Relaxed structures from a DFT study of H at the coincidence interface of Cu(111) with Ti(0001)

They can include metastable forms and reference structures, such as a clean host or a free molecule. Learned potentials proposed many of the starting structures, and made any amorphous part.

A periodic cell (Cu84HTi36), relaxed in r2SCAN with the first 21 atoms held:
121
Lattice="7.5846 4.379 0 -7.5846 4.379 0 0 0 23.9018" pbc="T T T"
Ti -0.795 1.485 19.975
Ti -3.324 2.944 19.976
Ti 1.733 2.944 19.976
Ti -5.852 4.404 19.991
Ti -0.795 4.404 19.991
Ti 4.261 4.404 19.991
Ti -3.324 5.864 19.975
Ti 1.733 5.864 19.975
Ti -0.795 7.323 19.976
Cu -2.06 2.221 22.222
Cu 0.474 2.211 22.222
Cu 2.997 2.221 22.222
Cu -3.33 4.401 22.222
Cu 1.727 4.401 22.222
Cu 6.783 4.401 22.222
Cu -2.054 6.59 22.222
Cu 0.469 6.6 22.222
Cu 3.002 6.59 22.222
Cu -5.852 4.404 22.43
Cu -0.795 4.404 22.43
Cu 4.261 4.404 22.43
Cu -0.793 1.487 0.444
Cu -3.322 5.866 0.443
Cu 1.735 5.866 0.444
Cu 1.736 1.506 0.484
Cu -4.569 3.666 0.485
Cu -2.074 3.667 0.485
Cu 0.488 3.666 0.484
Cu 2.982 3.667 0.486
Cu 5.544 3.666 0.484
Cu -0.792 5.885 0.484
Cu 4.263 5.885 0.484
Cu 0.454 8.046 0.485
Cu 0.47 0.759 2.532
Cu -0.792 2.945 2.532
Cu 4.264 2.945 2.531
Cu -4.583 5.138 2.532
Cu -2.058 5.138 2.531
Cu 0.474 5.138 2.533
Cu 2.998 5.138 2.532
Cu 5.53 5.138 2.532
Cu 1.736 7.324 2.533
Cu -3.32 2.947 2.551
Cu 1.736 2.947 2.551
Cu -0.792 7.326 2.551
Cu -2.051 2.217 4.601
Cu 0.472 2.219 4.6
Cu 3.005 2.218 4.6
Cu -5.845 4.409 4.596
Cu -3.317 4.411 4.599
Cu -0.789 4.409 4.596
Cu 1.739 4.411 4.601
Cu 4.267 4.408 4.596
Cu 6.797 4.412 4.6
Cu -2.055 6.598 4.599
Cu 0.477 6.597 4.602
Cu 3.001 6.598 4.601
Cu -0.787 1.492 6.67
Cu 1.737 1.492 6.658
Cu -4.575 3.683 6.659
Cu -2.049 3.676 6.658
Cu 0.479 3.685 6.66
Cu 3.007 3.678 6.659
Cu 5.539 3.684 6.658
Cu -3.315 5.871 6.666
Cu -0.79 5.87 6.659
Cu 1.742 5.871 6.67
Cu 4.266 5.868 6.66
Cu 0.481 8.058 6.66
Cu 0.472 0.741 8.729
Cu -3.311 2.948 8.721
Cu -0.763 2.957 8.731
Cu 1.741 2.953 8.721
Cu 4.295 2.96 8.722
Cu -2.054 5.117 8.719
Cu 3.002 5.12 8.728
Cu -4.597 5.158 8.72
Cu 0.462 5.157 8.728
Cu 5.519 5.158 8.73
Cu -0.781 7.333 8.721
Cu 1.765 7.337 8.729
Cu 0.548 2.125 10.808
Cu -1.992 2.326 10.815
Cu 3.065 2.322 10.792
Cu -3.424 4.416 10.783
Cu 1.638 4.413 10.803
Cu 6.685 4.412 10.807
Cu -1.985 6.505 10.785
Cu 3.071 6.512 10.804
Cu 0.532 6.697 10.811
Cu -5.842 4.406 10.872
Cu -0.778 4.411 10.872
Cu 4.27 4.415 10.872
Ti 2.467 1.45 13.061
Ti -5.033 2.979 13.089
Ti 0.034 2.984 13.089
Ti 5.13 3.046 13.058
Ti -2.401 4.318 13.059
Ti -7.491 4.38 13.092
Ti 2.622 4.393 13.092
Ti 0.021 5.819 13.093
Ti 5.066 5.826 13.092
H -3.324 5.857 13.469
Ti -0.798 1.482 15.295
Ti -3.323 2.936 15.333
Ti 1.72 2.937 15.333
Ti 1.73 5.862 15.305
Ti -0.8 7.327 15.333
Ti -5.862 4.406 15.369
Ti -0.801 4.39 15.369
Ti 4.267 4.402 15.369
Ti -3.327 5.862 15.354
Ti -2.478 1.472 17.745
Ti -5.014 2.948 17.744
Ti 0.041 2.944 17.745
Ti 5.096 2.943 17.742
Ti -7.528 4.406 17.745
Ti -2.472 4.408 17.741
Ti 2.587 4.403 17.744
Ti 0.047 5.85 17.744
Ti -5.005 5.85 17.742

A periodic cell (Cu84HTi36), relaxed in r2SCAN with the first 21 atoms held:
121
Lattice="7.5846 4.379 0 -7.5846 4.379 0 0 0 23.9018" pbc="T T T"
Ti -0.795 1.485 19.975
Ti -3.324 2.944 19.976
Ti 1.733 2.944 19.976
Ti -5.852 4.404 19.991
Ti -0.795 4.404 19.991
Ti 4.261 4.404 19.991
Ti -3.324 5.864 19.975
Ti 1.733 5.864 19.975
Ti -0.795 7.323 19.976
Cu -2.06 2.221 22.222
Cu 0.474 2.211 22.222
Cu 2.997 2.221 22.222
Cu -3.33 4.401 22.222
Cu 1.727 4.401 22.222
Cu 6.783 4.401 22.222
Cu -2.054 6.59 22.222
Cu 0.469 6.6 22.222
Cu 3.002 6.59 22.222
Cu -5.852 4.404 22.43
Cu -0.795 4.404 22.43
Cu 4.261 4.404 22.43
Cu -0.794 1.488 0.442
Cu -3.322 5.867 0.442
Cu 1.734 5.866 0.443
Cu 1.735 1.507 0.483
Cu -4.569 3.667 0.483
Cu -2.075 3.668 0.484
Cu 0.487 3.667 0.483
Cu 2.982 3.668 0.484
Cu 5.544 3.667 0.483
Cu -0.793 5.886 0.483
Cu 4.263 5.886 0.483
Cu 0.453 8.047 0.484
Cu 0.469 0.761 2.529
Cu -3.321 2.948 2.549
Cu -0.793 2.946 2.53
Cu 1.736 2.948 2.549
Cu 4.264 2.946 2.529
Cu -4.583 5.139 2.53
Cu -2.059 5.139 2.53
Cu 0.473 5.139 2.53
Cu 2.997 5.139 2.529
Cu 5.529 5.139 2.53
Cu -0.793 7.327 2.549
Cu 1.735 7.325 2.529
Cu -2.053 2.22 4.598
Cu 0.472 2.221 4.597
Cu 3.004 2.219 4.597
Cu -5.847 4.41 4.592
Cu -3.318 4.413 4.597
Cu -0.79 4.41 4.594
Cu 1.738 4.413 4.597
Cu 4.266 4.41 4.592
Cu 6.795 4.414 4.596
Cu -2.057 6.599 4.597
Cu 0.475 6.598 4.598
Cu 2.999 6.6 4.596
Cu -0.788 1.496 6.664
Cu 1.737 1.493 6.655
Cu -4.578 3.687 6.655
Cu -2.05 3.68 6.656
Cu 0.479 3.687 6.656
Cu 3.007 3.679 6.653
Cu 5.537 3.687 6.653
Cu -3.316 5.873 6.665
Cu -0.792 5.872 6.657
Cu 1.739 5.874 6.665
Cu 4.263 5.873 6.653
Cu 0.479 8.06 6.655
Cu 0.471 0.745 8.719
Cu -3.314 2.956 8.715
Cu -0.765 2.963 8.725
Cu 1.741 2.954 8.715
Cu 4.295 2.964 8.718
Cu -2.055 5.123 8.724
Cu 3 5.118 8.716
Cu -4.595 5.16 8.72
Cu 0.459 5.159 8.725
Cu 5.513 5.163 8.717
Cu -0.785 7.333 8.716
Cu 1.762 7.34 8.721
Cu 0.541 2.134 10.797
Cu -1.996 2.326 10.802
Cu 3.063 2.329 10.784
Cu -3.424 4.418 10.799
Cu 1.632 4.418 10.796
Cu 6.684 4.419 10.778
Cu -1.987 6.512 10.796
Cu 3.071 6.508 10.777
Cu 0.532 6.704 10.805
Cu -5.842 4.415 10.862
Cu -0.785 4.414 10.877
Cu 4.271 4.415 10.874
Ti 0.015 0.018 13.065
Ti -2.504 1.446 13.083
Ti 2.591 1.512 13.064
Ti -4.993 2.915 13.061
Ti 0.023 2.988 13.087
Ti 5.081 2.98 13.082
Ti -2.428 4.397 13.09
Ti 2.621 4.399 13.084
Ti 0.019 5.819 13.09
H -5.851 4.402 13.589
Ti -0.806 1.483 15.322
Ti -3.328 2.934 15.325
Ti 1.737 2.949 15.325
Ti 4.26 4.403 15.347
Ti -3.325 5.875 15.322
Ti 1.738 5.861 15.322
Ti -0.808 7.327 15.326
Ti -5.853 4.403 15.442
Ti -0.796 4.402 15.359
Ti -2.484 1.474 17.744
Ti 0.046 2.949 17.742
Ti -5.011 2.951 17.746
Ti 5.101 2.951 17.745
Ti -7.524 4.401 17.746
Ti -2.47 4.402 17.741
Ti 2.589 4.402 17.743
Ti -5.012 5.853 17.746
Ti 0.045 5.854 17.741

A periodic cell (Cu84HTi36), relaxed in r2SCAN with the first 21 atoms held:
121
Lattice="7.5846 4.379 0 -7.5846 4.379 0 0 0 23.9018" pbc="T T T"
Ti -0.795 1.485 19.975
Ti -3.324 2.944 19.976
Ti 1.733 2.944 19.976
Ti -5.852 4.404 19.991
Ti -0.795 4.404 19.991
Ti 4.261 4.404 19.991
Ti -3.324 5.864 19.975
Ti 1.733 5.864 19.975
Ti -0.795 7.323 19.976
Cu -2.06 2.221 22.222
Cu 0.474 2.211 22.222
Cu 2.997 2.221 22.222
Cu -3.33 4.401 22.222
Cu 1.727 4.401 22.222
Cu 6.783 4.401 22.222
Cu -2.054 6.59 22.222
Cu 0.469 6.6 22.222
Cu 3.002 6.59 22.222
Cu -5.852 4.404 22.43
Cu -0.795 4.404 22.43
Cu 4.261 4.404 22.43
Cu -0.789 1.495 0.443
Cu -3.317 5.875 0.441
Cu 1.74 5.874 0.442
Cu 1.74 1.513 0.481
Cu -4.563 3.674 0.482
Cu -2.07 3.675 0.485
Cu 0.492 3.674 0.483
Cu 2.986 3.675 0.485
Cu 5.548 3.674 0.483
Cu -0.788 5.892 0.482
Cu 4.268 5.893 0.481
Cu 0.458 8.054 0.483
Cu 0.479 0.774 2.529
Cu -3.311 2.961 2.549
Cu -0.784 2.959 2.531
Cu 1.744 2.96 2.549
Cu 4.272 2.959 2.53
Cu -4.573 5.152 2.528
Cu -2.05 5.153 2.529
Cu 0.483 5.152 2.528
Cu 3.007 5.152 2.529
Cu 5.537 5.152 2.529
Cu -0.783 7.341 2.547
Cu 1.745 7.339 2.528
Cu -2.039 2.238 4.599
Cu 0.484 2.239 4.599
Cu 3.017 2.238 4.598
Cu -5.832 4.431 4.59
Cu -3.304 4.432 4.597
Cu -0.775 4.429 4.591
Cu 1.752 4.431 4.596
Cu 4.278 4.429 4.594
Cu 6.807 4.434 4.595
Cu -2.042 6.62 4.594
Cu 0.489 6.618 4.593
Cu 3.013 6.619 4.593
Cu 0.496 8.086 6.648
Cu -0.772 1.52 6.669
Cu 1.754 1.517 6.656
Cu -4.559 3.712 6.653
Cu -2.029 3.706 6.654
Cu 0.497 3.709 6.658
Cu 3.023 3.704 6.657
Cu 5.552 3.713 6.655
Cu -3.295 5.9 6.661
Cu -0.773 5.898 6.651
Cu 1.757 5.899 6.66
Cu 4.279 5.899 6.652
Cu 0.494 0.776 8.721
Cu -3.283 2.99 8.713
Cu -0.745 2.99 8.736
Cu 1.766 2.98 8.723
Cu 4.31 2.993 8.726
Cu -4.566 5.196 8.713
Cu -2.031 5.154 8.721
Cu 0.48 5.182 8.712
Cu 3.021 5.153 8.718
Cu 5.527 5.198 8.718
Cu -0.767 7.37 8.706
Cu 1.789 7.374 8.713
Cu 0.538 6.7 10.724
Cu 0.571 2.171 10.807
Cu -1.969 2.362 10.828
Cu 3.086 2.359 10.822
Cu -5.801 4.466 10.83
Cu -3.391 4.464 10.795
Cu 1.664 4.455 10.784
Cu 6.707 4.476 10.77
Cu -1.964 6.557 10.788
Cu 3.119 6.554 10.774
Cu -0.761 4.449 10.892
Cu 4.293 4.447 10.879
H 0.845 7.236 12.319
Ti -5.036 2.959 13.087
Ti 0.005 2.963 13.103
Ti 5.056 2.958 13.088
Ti -7.509 4.383 13.085
Ti -2.443 4.372 13.1
Ti 2.613 4.363 13.088
Ti -5.045 5.808 13.092
Ti 0.003 5.795 13.127
Ti 5.068 5.809 13.103
Ti -0.806 1.471 15.324
Ti -3.334 2.932 15.328
Ti 1.72 2.932 15.32
Ti -3.332 5.85 15.316
Ti 1.736 5.841 15.322
Ti -0.82 7.317 15.326
Ti -5.863 4.389 15.361
Ti -0.814 4.378 15.382
Ti 4.245 4.381 15.365
Ti -2.488 1.466 17.748
Ti -5.016 2.944 17.746
Ti 5.098 2.943 17.748
Ti -7.529 4.396 17.746
Ti 2.583 4.395 17.748
Ti -5.016 5.846 17.746
Ti 0.042 5.848 17.748
Ti 0.042 2.943 17.751
Ti -2.474 4.396 17.752

A periodic cell (Cu84HTi36), relaxed in r2SCAN with the first 21 atoms held:
121
Lattice="7.5846 4.379 0 -7.5846 4.379 0 0 0 23.9018" pbc="T T T"
Ti -0.795 1.485 19.975
Ti -3.324 2.944 19.976
Ti 1.733 2.944 19.976
Ti -5.852 4.404 19.991
Ti -0.795 4.404 19.991
Ti 4.261 4.404 19.991
Ti -3.324 5.864 19.975
Ti 1.733 5.864 19.975
Ti -0.795 7.323 19.976
Cu -2.06 2.221 22.222
Cu 0.474 2.211 22.222
Cu 2.997 2.221 22.222
Cu -3.33 4.401 22.222
Cu 1.727 4.401 22.222
Cu 6.783 4.401 22.222
Cu -2.054 6.59 22.222
Cu 0.469 6.6 22.222
Cu 3.002 6.59 22.222
Cu -5.852 4.404 22.43
Cu -0.795 4.404 22.43
Cu 4.261 4.404 22.43
Cu -0.794 1.487 0.442
Cu -3.322 5.867 0.442
Cu 1.735 5.866 0.442
Cu 1.735 1.506 0.483
Cu -4.569 3.667 0.483
Cu -2.075 3.668 0.484
Cu 0.487 3.666 0.483
Cu 2.982 3.667 0.484
Cu 5.544 3.667 0.483
Cu -0.792 5.885 0.483
Cu 4.263 5.885 0.483
Cu 0.454 8.046 0.484
Cu 0.469 0.76 2.529
Cu -3.321 2.948 2.549
Cu -0.794 2.945 2.53
Cu 1.735 2.948 2.549
Cu 4.264 2.946 2.53
Cu -4.583 5.139 2.529
Cu -2.058 5.14 2.53
Cu 0.474 5.138 2.53
Cu 2.998 5.138 2.53
Cu 5.529 5.138 2.53
Cu -0.792 7.327 2.549
Cu 1.736 7.324 2.529
Cu -2.053 2.219 4.599
Cu 0.471 2.22 4.596
Cu 3.005 2.219 4.597
Cu -5.846 4.41 4.59
Cu -3.317 4.413 4.596
Cu -0.789 4.41 4.592
Cu 1.739 4.412 4.598
Cu 4.267 4.41 4.596
Cu 6.795 4.413 4.596
Cu -2.056 6.6 4.598
Cu 0.476 6.597 4.596
Cu 3 6.598 4.596
Cu -0.788 1.494 6.664
Cu 1.737 1.493 6.652
Cu -4.577 3.685 6.652
Cu -2.05 3.68 6.654
Cu 0.48 3.685 6.655
Cu 3.007 3.678 6.657
Cu 5.536 3.686 6.657
Cu -3.316 5.873 6.664
Cu -0.79 5.872 6.655
Cu 1.741 5.872 6.664
Cu 4.264 5.871 6.657
Cu 0.478 8.059 6.652
Cu 0.467 0.747 8.714
Cu -3.315 2.952 8.719
Cu -0.768 2.964 8.72
Cu 1.746 2.953 8.72
Cu 4.292 2.962 8.727
Cu -2.051 5.123 8.718
Cu 3.002 5.121 8.724
Cu -4.588 5.162 8.715
Cu 0.46 5.155 8.719
Cu 5.516 5.159 8.726
Cu -0.786 7.335 8.719
Cu 1.763 7.332 8.715
Cu 0.527 2.147 10.786
Cu -1.996 2.324 10.798
Cu 3.062 2.326 10.818
Cu -5.84 4.415 10.758
Cu -3.402 4.421 10.786
Cu 1.633 4.416 10.793
Cu 6.686 4.415 10.81
Cu -1.986 6.511 10.791
Cu 3.071 6.509 10.808
Cu 0.526 6.683 10.792
Cu -0.784 4.413 10.877
Cu 4.272 4.414 10.867
H -5.848 4.403 12.421
Ti -2.5 1.445 13.079
Ti -5.008 2.942 13.126
Ti 0.025 2.991 13.09
Ti 5.086 2.978 13.076
Ti -7.531 4.399 13.131
Ti -2.421 4.396 13.092
Ti 2.624 4.396 13.079
Ti 0.02 5.816 13.093
Ti -5.006 5.86 13.133
Ti -0.8 1.494 15.323
Ti -3.316 2.942 15.326
Ti 1.728 2.952 15.327
Ti 4.262 4.401 15.337
Ti -3.311 5.866 15.324
Ti 1.731 5.855 15.323
Ti -0.802 7.315 15.327
Ti -5.851 4.401 15.424
Ti -0.794 4.402 15.368
Ti -2.484 1.472 17.744
Ti 0.047 2.949 17.746
Ti 5.102 2.951 17.745
Ti -7.523 4.402 17.75
Ti -2.468 4.401 17.746
Ti 2.591 4.401 17.744
Ti 0.046 5.853 17.745
Ti -5.011 2.951 17.751
Ti -5.011 5.852 17.751

A periodic cell (Cu84HTi36), relaxed in r2SCAN with the first 21 atoms held:
121
Lattice="7.5846 4.379 0 -7.5846 4.379 0 0 0 23.9018" pbc="T T T"
Ti -0.795 1.485 19.975
Ti -3.324 2.944 19.976
Ti 1.733 2.944 19.976
Ti -5.852 4.404 19.991
Ti -0.795 4.404 19.991
Ti 4.261 4.404 19.991
Ti -3.324 5.864 19.975
Ti 1.733 5.864 19.975
Ti -0.795 7.323 19.976
Cu -2.06 2.221 22.222
Cu 0.474 2.211 22.222
Cu 2.997 2.221 22.222
Cu -3.33 4.401 22.222
Cu 1.727 4.401 22.222
Cu 6.783 4.401 22.222
Cu -2.054 6.59 22.222
Cu 0.469 6.6 22.222
Cu 3.002 6.59 22.222
Cu -5.852 4.404 22.43
Cu -0.795 4.404 22.43
Cu 4.261 4.404 22.43
Cu -0.793 1.487 0.443
Cu -3.322 5.866 0.443
Cu 1.735 5.866 0.443
Cu 1.736 1.506 0.483
Cu -4.569 3.667 0.484
Cu -2.075 3.667 0.485
Cu 0.487 3.666 0.484
Cu 2.982 3.668 0.484
Cu 5.544 3.666 0.484
Cu -0.793 5.886 0.483
Cu 4.263 5.885 0.484
Cu 0.454 8.046 0.485
Cu 0.47 0.759 2.53
Cu -0.793 2.945 2.531
Cu 1.736 2.947 2.549
Cu 4.264 2.946 2.53
Cu -4.583 5.138 2.532
Cu -2.06 5.139 2.531
Cu 0.472 5.138 2.531
Cu 2.998 5.138 2.531
Cu 5.53 5.139 2.531
Cu 1.736 7.323 2.53
Cu -3.321 2.947 2.551
Cu -0.793 7.327 2.552
Cu -2.053 2.218 4.602
Cu 0.471 2.219 4.597
Cu 3.004 2.218 4.597
Cu -5.846 4.407 4.594
Cu -3.318 4.412 4.601
Cu -0.792 4.409 4.595
Cu 1.738 4.412 4.596
Cu 4.267 4.41 4.594
Cu 6.796 4.412 4.599
Cu -2.058 6.598 4.599
Cu 0.475 6.596 4.6
Cu 3 6.598 4.601
Cu -0.787 1.494 6.668
Cu 1.737 1.491 6.653
Cu -4.577 3.685 6.661
Cu -2.05 3.678 6.661
Cu 0.479 3.684 6.653
Cu 3.006 3.679 6.652
Cu 5.537 3.686 6.657
Cu -3.318 5.872 6.668
Cu -0.793 5.871 6.657
Cu 1.74 5.87 6.668
Cu 4.264 5.87 6.661
Cu 0.479 8.056 6.657
Cu 0.475 0.737 8.717
Cu -3.314 2.952 8.726
Cu -0.764 2.963 8.727
Cu 1.743 2.953 8.716
Cu 4.294 2.964 8.718
Cu -2.06 5.122 8.726
Cu 3.003 5.117 8.726
Cu -4.6 5.157 8.727
Cu 0.455 5.157 8.718
Cu 5.519 5.16 8.727
Cu -0.785 7.331 8.722
Cu 1.764 7.334 8.727
Cu 0.508 2.114 10.77
Cu -1.997 2.328 10.809
Cu 3.091 2.303 10.776
Cu -3.429 4.411 10.803
Cu 6.689 4.412 10.801
Cu 1.634 4.451 10.774
Cu -1.985 6.511 10.802
Cu 3.075 6.507 10.803
Cu 0.528 6.702 10.806
Cu -5.843 4.404 10.876
Cu -0.792 4.417 10.876
Cu 4.278 4.415 10.877
H 1.733 2.943 12.173
Ti -2.502 1.448 13.088
Ti -5.029 2.977 13.086
Ti 0.032 2.991 13.107
Ti 5.1 2.989 13.089
Ti -7.493 4.378 13.091
Ti -2.439 4.398 13.089
Ti 2.629 4.387 13.111
Ti -5.045 5.823 13.107
Ti 0.009 5.834 13.09
Ti -0.792 1.484 15.308
Ti -3.327 2.942 15.312
Ti -3.327 5.87 15.307
Ti 1.727 5.862 15.308
Ti -0.799 7.321 15.33
Ti 1.729 2.943 15.403
Ti -5.851 4.399 15.361
Ti -0.799 4.403 15.362
Ti 4.264 4.405 15.363
Ti -2.479 1.472 17.746
Ti -5.014 2.947 17.745
Ti 0.038 2.949 17.749
Ti 5.095 2.948 17.745
Ti -7.522 4.407 17.744
Ti -2.469 4.406 17.745
Ti 2.591 4.408 17.749
Ti -5.007 5.847 17.748
Ti 0.049 5.847 17.745

A periodic cell (Cu84HTi36), relaxed in r2SCAN with the first 21 atoms held:
121
Lattice="7.5846 4.379 0 -7.5846 4.379 0 0 0 23.9018" pbc="T T T"
Ti -0.795 1.485 19.975
Ti -3.324 2.944 19.976
Ti 1.733 2.944 19.976
Ti -5.852 4.404 19.991
Ti -0.795 4.404 19.991
Ti 4.261 4.404 19.991
Ti -3.324 5.864 19.975
Ti 1.733 5.864 19.975
Ti -0.795 7.323 19.976
Cu -2.06 2.221 22.222
Cu 0.474 2.211 22.222
Cu 2.997 2.221 22.222
Cu -3.33 4.401 22.222
Cu 1.727 4.401 22.222
Cu 6.783 4.401 22.222
Cu -2.054 6.59 22.222
Cu 0.469 6.6 22.222
Cu 3.002 6.59 22.222
Cu -5.852 4.404 22.43
Cu -0.795 4.404 22.43
Cu 4.261 4.404 22.43
Cu -0.794 1.488 0.443
Cu -3.322 5.866 0.443
Cu 1.734 5.867 0.443
Cu 1.735 1.506 0.483
Cu -4.569 3.667 0.484
Cu -2.074 3.668 0.485
Cu 0.487 3.667 0.484
Cu 2.982 3.668 0.484
Cu 5.544 3.667 0.484
Cu -0.793 5.886 0.483
Cu 4.263 5.885 0.484
Cu 0.454 8.047 0.485
Cu 0.469 0.76 2.531
Cu -3.321 2.949 2.55
Cu -0.792 2.946 2.531
Cu 1.736 2.947 2.55
Cu 4.263 2.946 2.531
Cu -4.583 5.138 2.531
Cu -2.058 5.14 2.531
Cu 0.473 5.139 2.531
Cu 2.997 5.139 2.531
Cu 5.529 5.139 2.531
Cu -0.793 7.327 2.55
Cu 1.736 7.325 2.531
Cu -2.053 2.22 4.6
Cu 0.472 2.22 4.599
Cu 3.003 2.218 4.601
Cu -5.847 4.41 4.594
Cu -3.317 4.413 4.599
Cu -0.79 4.41 4.594
Cu 1.738 4.412 4.598
Cu 4.266 4.41 4.595
Cu 6.794 4.413 4.599
Cu -2.057 6.6 4.599
Cu 0.475 6.599 4.598
Cu 3 6.599 4.598
Cu -0.789 1.495 6.667
Cu 1.735 1.491 6.66
Cu -4.578 3.687 6.654
Cu -2.049 3.68 6.66
Cu 0.478 3.685 6.658
Cu 3.007 3.679 6.654
Cu 5.534 3.688 6.66
Cu -3.317 5.873 6.669
Cu -0.793 5.872 6.655
Cu 1.74 5.873 6.661
Cu 4.265 5.871 6.659
Cu 0.477 8.06 6.658
Cu 0.47 0.741 8.73
Cu -3.318 2.958 8.714
Cu -0.763 2.96 8.733
Cu 1.748 2.956 8.713
Cu 4.29 2.963 8.727
Cu -2.055 5.122 8.726
Cu 2.998 5.121 8.719
Cu -4.597 5.158 8.726
Cu 0.459 5.162 8.72
Cu 5.515 5.163 8.733
Cu -0.788 7.328 8.714
Cu 1.764 7.339 8.721
Cu 0.573 2.149 10.775
Cu -2.028 2.345 10.784
Cu 3.064 2.322 10.806
Cu -3.425 4.421 10.801
Cu 1.632 4.422 10.797
Cu 6.687 4.38 10.776
Cu -1.991 6.508 10.8
Cu 3.063 6.508 10.795
Cu 0.536 6.7 10.802
Cu -5.837 4.407 10.877
Cu -0.782 4.421 10.877
Cu 4.261 4.412 10.878
H -0.798 1.479 12.174
Ti -5.023 2.977 13.083
Ti 0.012 2.981 13.107
Ti 5.067 2.97 13.088
Ti -7.483 4.41 13.111
Ti -2.437 4.415 13.091
Ti 2.616 4.393 13.087
Ti -5.015 5.816 13.09
Ti 0.025 5.831 13.086
Ti 5.089 5.81 13.111
Ti -3.322 2.943 15.311
Ti 1.727 2.936 15.309
Ti -3.325 5.864 15.326
Ti 1.732 5.865 15.306
Ti -0.803 7.325 15.31
Ti -0.797 1.486 15.401
Ti -5.847 4.397 15.36
Ti -0.794 4.406 15.361
Ti 4.256 4.399 15.362
Ti -2.49 1.474 17.749
Ti -5.006 2.951 17.745
Ti 0.051 2.957 17.749
Ti 5.108 2.956 17.745
Ti -7.521 4.394 17.748
Ti -2.465 4.395 17.745
Ti 2.587 4.397 17.745
Ti -5.018 5.854 17.744
Ti 0.043 5.856 17.745

A periodic cell (Cu83HTi36), relaxed in r2SCAN with the first 21 atoms held:
120
Lattice="7.5846 4.379 0 -7.5846 4.379 0 0 0 23.9018" pbc="T T T"
Ti -0.795 1.485 19.975
Ti -3.324 2.944 19.976
Ti 1.733 2.944 19.976
Ti -5.852 4.404 19.991
Ti -0.795 4.404 19.991
Ti 4.261 4.404 19.991
Ti -3.324 5.864 19.975
Ti 1.733 5.864 19.975
Ti -0.795 7.323 19.976
Cu -2.06 2.221 22.222
Cu 0.474 2.211 22.222
Cu 2.997 2.221 22.222
Cu -3.33 4.401 22.222
Cu 1.727 4.401 22.222
Cu 6.783 4.401 22.222
Cu -2.054 6.59 22.222
Cu 0.469 6.6 22.222
Cu 3.002 6.59 22.222
Cu -5.852 4.404 22.43
Cu -0.795 4.404 22.43
Cu 4.261 4.404 22.43
Cu -0.819 1.541 0.453
Cu 1.71 1.553 0.488
Cu -4.591 3.717 0.5
Cu -2.098 3.719 0.493
Cu 0.466 3.718 0.499
Cu 2.956 3.72 0.494
Cu 5.521 3.717 0.5
Cu -3.348 5.92 0.452
Cu -0.818 5.933 0.485
Cu 1.71 5.921 0.451
Cu 4.239 5.932 0.485
Cu 0.429 8.1 0.494
Cu 0.423 0.856 2.549
Cu 4.216 3.039 2.55
Cu -4.628 5.232 2.549
Cu -2.103 5.233 2.542
Cu 0.43 5.235 2.545
Cu 2.951 5.233 2.545
Cu 5.484 5.231 2.547
Cu 1.691 7.423 2.55
Cu -3.362 3.039 2.564
Cu -0.835 3.04 2.551
Cu 1.69 3.04 2.569
Cu -0.836 7.42 2.567
Cu -2.112 2.352 4.622
Cu 0.407 2.357 4.636
Cu 2.933 2.353 4.629
Cu -3.378 4.546 4.616
Cu -0.849 4.548 4.614
Cu 1.67 4.55 4.624
Cu 4.198 4.544 4.616
Cu -5.912 4.552 4.624
Cu 6.728 4.551 4.627
Cu -2.122 6.734 4.615
Cu 0.412 6.74 4.622
Cu 2.938 6.737 4.614
Cu -0.871 1.669 6.72
Cu 1.647 1.674 6.721
Cu -4.66 3.868 6.681
Cu -2.122 3.854 6.673
Cu 0.396 3.865 6.71
Cu 2.912 3.856 6.685
Cu 5.441 3.857 6.686
Cu -3.406 6.046 6.683
Cu 4.184 6.046 6.677
Cu -0.872 6.057 6.677
Cu 1.659 6.063 6.684
Cu 0.392 8.249 6.691
Cu -3.403 3.183 8.718
Cu 4.151 3.166 8.749
Cu -2.16 5.338 8.715
Cu 2.896 5.334 8.731
Cu 0.375 5.401 8.747
Cu -0.878 7.576 8.746
Cu 0.371 0.983 8.817
Cu -0.863 3.166 8.767
Cu 1.635 3.172 8.805
Cu -4.697 5.375 8.785
Cu 5.411 5.355 8.768
Cu 1.646 7.581 8.758
H -0.575 3.072 10.533
Cu -2.131 6.78 10.703
Cu 2.962 6.803 10.708
Cu -2.164 2.546 10.859
Cu 2.855 2.569 10.909
Cu 4.154 4.638 10.895
Cu -3.538 4.701 10.883
Cu -0.902 4.706 10.856
Cu 1.571 4.735 10.854
Cu 6.601 4.693 10.906
Cu -6.019 4.752 10.934
Cu 0.398 6.96 10.885
Ti 0.188 2.712 12.44
Ti -4.972 2.887 13.082
Ti -2.359 4.241 13.112
Ti 2.636 4.294 13.113
Ti -4.918 5.703 13.146
Ti 0.136 5.691 13.112
Ti 5.146 5.75 13.132
Ti -2.44 7.257 13.077
Ti 0.153 8.637 13.138
Ti -0.707 1.463 15.242
Ti 1.702 2.857 15.24
Ti -3.322 2.876 15.35
Ti -0.695 4.231 15.262
Ti -3.232 5.804 15.334
Ti 1.805 5.824 15.345
Ti -0.788 7.227 15.332
Ti -5.79 4.289 15.388
Ti 4.32 4.277 15.354
Ti -2.463 1.438 17.74
Ti 0.064 2.915 17.694
Ti -7.511 4.375 17.74
Ti -2.438 4.374 17.744
Ti 2.606 4.364 17.741
Ti -4.993 5.828 17.738
Ti 0.055 5.813 17.738
Ti -4.994 2.921 17.763
Ti -2.467 7.303 17.768
